Relaxed structures: Ni2In3 with Cu on 1 of 8 Ni sites and Sn on 4 of 12 In sites

The cell and atoms relaxed within their starting symmetry. The learned potential PET-MAD chose the sites of any additives.

The crystal (CuIn8Ni7Sn4), relaxed in r2SCAN:
20
Lattice="6.8732 -0.065 0.0482 2.6171 6.3553 0.0484 2.837 1.8808 8.2111" pbc="T T T"
In 9.484 6.297 0.13
Ni 4.831 1.657 0.353
In 2.653 3.266 0.775
Sn 2.825 0.318 1.368
Ni 7.479 1.916 1.787
In 5.427 3.605 2.113
Ni 3.431 5.355 2.404
In 8.09 6.91 2.839
Sn 8.272 3.967 3.446
Ni 6.061 5.582 3.886
In 8.267 0.883 4.13
Ni 6.301 2.633 4.445
In 4.043 4.204 4.826
Sn 4.275 1.284 5.436
Ni 8.936 2.772 5.909
In 6.886 4.52 6.21
Cu 4.851 6.297 6.504
In 9.483 7.864 6.959
Sn 9.676 4.875 7.576
Ni 7.459 6.499 7.924
